Relaxed structures from a DFT study of the reaction SiH4(g) → SiH3* + H* (dissociative adsorption) at two neighbouring top atoms (bare C and bare C) on otherwise H-covered 4H-SiC(000-1)

They can include metastable forms and reference structures, such as a clean host or a free molecule. Learned potentials proposed many of the starting structures, and made any amorphous part.

A slab (C48H26Si49, net moment 2 μB), relaxed in r2SCAN+rVV10 with the first 36 atoms held:
123
Lattice="10.6518 0 0 -5.3259 9.2247 0 0 0 27.5" pbc="T T F"
H 3.551 0 6
H 8.877 0 6
H 0.888 1.538 6
H 6.213 1.538 6
H -1.775 3.075 6
H 3.551 3.075 6
H 0.888 4.612 6
H 6.213 4.612 6
H -1.775 6.15 6
H 3.551 6.15 6
H -4.438 7.687 6
H 0.888 7.687 6
Si 3.551 0 7.49
Si 8.877 0 7.49
Si 0.888 1.538 7.49
Si 6.213 1.538 7.49
Si -1.775 3.075 7.49
Si 3.551 3.075 7.49
Si 0.888 4.612 7.49
Si 6.213 4.612 7.49
Si -1.775 6.15 7.49
Si 3.551 6.15 7.49
Si -4.438 7.687 7.49
Si 0.888 7.687 7.49
C 0 0 8.117
C 5.326 0 8.117
C 2.663 1.538 8.117
C 7.989 1.538 8.117
C 0 3.075 8.117
C 5.326 3.075 8.117
C -2.663 4.612 8.117
C 2.663 4.612 8.117
C 0 6.15 8.117
C 5.326 6.15 8.117
C -2.663 7.687 8.117
C 2.663 7.687 8.117
Si 0 0 10.007
Si 5.325 0 10.008
Si 2.664 1.538 10.009
Si 7.99 1.537 10.007
Si 0 3.076 10.007
Si 5.325 3.075 10.008
Si -2.663 4.612 10.007
Si 2.663 4.612 10.008
Si 5.326 6.149 10.007
Si 0 6.15 10.007
Si -2.663 7.688 10.008
Si 2.663 7.688 10.007
C 3.55 -0.001 10.644
C 8.877 0 10.642
C 0.887 1.538 10.64
C 6.215 1.537 10.639
C -1.775 3.075 10.642
C 3.55 3.076 10.644
C 0.887 4.613 10.641
C 6.214 4.612 10.641
C -1.776 6.149 10.64
C 3.55 6.151 10.641
C -4.439 7.687 10.641
C 0.888 7.687 10.641
Si 8.877 0 12.526
Si 0.882 1.538 12.523
Si 6.221 1.538 12.522
Si -1.775 3.075 12.526
Si 3.55 3.079 12.532
Si 0.885 4.615 12.525
Si 6.217 4.614 12.524
Si -1.776 6.146 12.523
Si 3.55 6.154 12.525
Si 0.891 7.686 12.524
Si 6.211 7.686 12.524
Si -1.776 9.221 12.532
C 1.767 0.001 13.149
C 4.447 1.538 13.138
C 1.768 3.075 13.149
C 4.442 4.621 13.148
C -0.883 7.678 13.148
C 9.761 1.538 13.156
C 7.102 3.076 13.155
C -0.889 4.611 13.156
C 1.777 6.149 13.157
C -3.549 6.152 13.155
C 4.437 7.688 13.157
C 1.776 9.224 13.155
Si 9.76 1.538 15.047
Si 7.102 3.077 15.047
Si -0.89 4.611 15.047
Si 1.777 6.148 15.049
Si -3.548 6.153 15.046
Si 4.437 7.689 15.048
Si 1.776 9.223 15.047
Si 1.761 0.001 15.053
Si 4.453 1.536 15.057
Si 1.761 3.074 15.054
Si 4.447 4.628 15.053
Si -0.88 7.673 15.052
C 3.552 3.078 15.491
C -1.776 9.221 15.489
C 8.876 0 15.644
C 6.223 1.537 15.649
C 8.875 3.075 15.643
C 0.884 4.615 15.646
C 6.219 4.616 15.645
C -1.776 6.146 15.647
C 3.55 6.154 15.649
C 0.892 7.686 15.647
C 6.211 7.685 15.647
C 0.88 1.538 15.651
H 8.875 0.001 16.744
H 6.229 1.536 16.749
H 8.871 3.075 16.744
H 0.879 4.615 16.746
H 6.222 4.618 16.744
H -1.777 6.143 16.747
H 3.55 6.154 16.749
H 0.892 7.689 16.748
H 6.21 7.682 16.747
H 0.874 1.538 16.751
H 3.396 1.428 18.128
H 2.592 3.722 18.346
H 4.971 3.252 18.436
Si 3.62 2.744 18.774
H 3.53 2.58 20.249

A slab (C48H26Si49, net moment 2 μB), relaxed in r2SCAN+rVV10 with the first 36 atoms held:
123
Lattice="10.6518 0 0 -5.3259 9.2247 0 0 0 27.5" pbc="T T F"
H 3.551 0 6
H 8.877 0 6
H 0.888 1.538 6
H 6.213 1.538 6
H -1.775 3.075 6
H 3.551 3.075 6
H 0.888 4.612 6
H 6.213 4.612 6
H -1.775 6.15 6
H 3.551 6.15 6
H -4.438 7.687 6
H 0.888 7.687 6
Si 3.551 0 7.49
Si 8.877 0 7.49
Si 0.888 1.538 7.49
Si 6.213 1.538 7.49
Si -1.775 3.075 7.49
Si 3.551 3.075 7.49
Si 0.888 4.612 7.49
Si 6.213 4.612 7.49
Si -1.775 6.15 7.49
Si 3.551 6.15 7.49
Si -4.438 7.687 7.49
Si 0.888 7.687 7.49
C 0 0 8.117
C 5.326 0 8.117
C 2.663 1.538 8.117
C 7.989 1.538 8.117
C 0 3.075 8.117
C 5.326 3.075 8.117
C -2.663 4.612 8.117
C 2.663 4.612 8.117
C 0 6.15 8.117
C 5.326 6.15 8.117
C -2.663 7.687 8.117
C 2.663 7.687 8.117
Si 0 -0.001 10.007
Si 5.325 0 10.008
Si 2.664 1.537 10.009
Si 7.99 1.537 10.007
Si 0 3.075 10.007
Si 5.325 3.075 10.008
Si -2.663 4.612 10.007
Si 2.663 4.612 10.008
Si 5.326 6.15 10.007
Si 0 6.15 10.007
Si -2.663 7.688 10.008
Si 2.663 7.688 10.007
C 3.55 -0.001 10.645
C 8.877 0 10.642
C 0.887 1.537 10.64
C 6.215 1.537 10.639
C -1.775 3.075 10.641
C 3.55 3.076 10.644
C 0.887 4.613 10.641
C 6.214 4.613 10.641
C -1.776 6.149 10.641
C 3.55 6.151 10.641
C -4.439 7.687 10.641
C 0.888 7.687 10.641
Si 8.876 -0.001 12.526
Si 0.882 1.537 12.523
Si 6.22 1.537 12.523
Si -1.775 3.075 12.524
Si 3.55 3.078 12.533
Si 0.885 4.614 12.524
Si 6.217 4.614 12.524
Si -1.776 6.146 12.525
Si 3.55 6.153 12.525
Si 0.891 7.685 12.525
Si 6.211 7.686 12.525
Si -1.776 9.221 12.534
C 1.767 0 13.149
C 4.447 1.537 13.14
C 1.767 3.075 13.148
C 4.443 4.621 13.148
C 9.761 1.537 13.155
C 7.103 3.077 13.153
C -0.888 4.611 13.154
C 1.777 6.148 13.156
C -3.55 6.151 13.156
C -0.883 7.679 13.15
C 4.437 7.688 13.157
C 1.776 9.223 13.156
Si 9.759 1.537 15.046
Si 7.103 3.077 15.044
Si -0.888 4.61 15.045
Si 1.777 6.148 15.048
Si -3.548 6.152 15.048
Si 4.437 7.689 15.049
Si 1.776 9.223 15.048
Si 1.762 0.002 15.055
Si 4.453 1.538 15.061
Si 1.762 3.074 15.053
Si 4.446 4.626 15.053
Si -0.88 7.672 15.056
C 3.55 3.079 15.491
C -1.775 9.22 15.495
C 8.876 0 15.643
C 0.879 1.538 15.648
C 6.225 1.539 15.646
C -1.776 3.075 15.641
C 0.885 4.614 15.646
C 6.218 4.614 15.646
C -1.776 6.143 15.645
C 3.55 6.154 15.648
C 0.892 7.685 15.649
C 6.212 7.685 15.648
H 8.873 0.001 16.744
H 0.872 1.54 16.748
H 6.236 1.545 16.745
H 8.875 3.075 16.742
H 0.882 4.615 16.746
H 6.222 4.611 16.746
H -1.777 6.134 16.744
H 3.55 6.156 16.749
H 0.897 7.684 16.749
H 6.211 7.683 16.749
H 4.911 0.536 18.373
H 2.484 0.707 18.388
H -1.772 7.748 18.432
Si -1.673 9.16 18.871
H -1.658 9.191 20.357
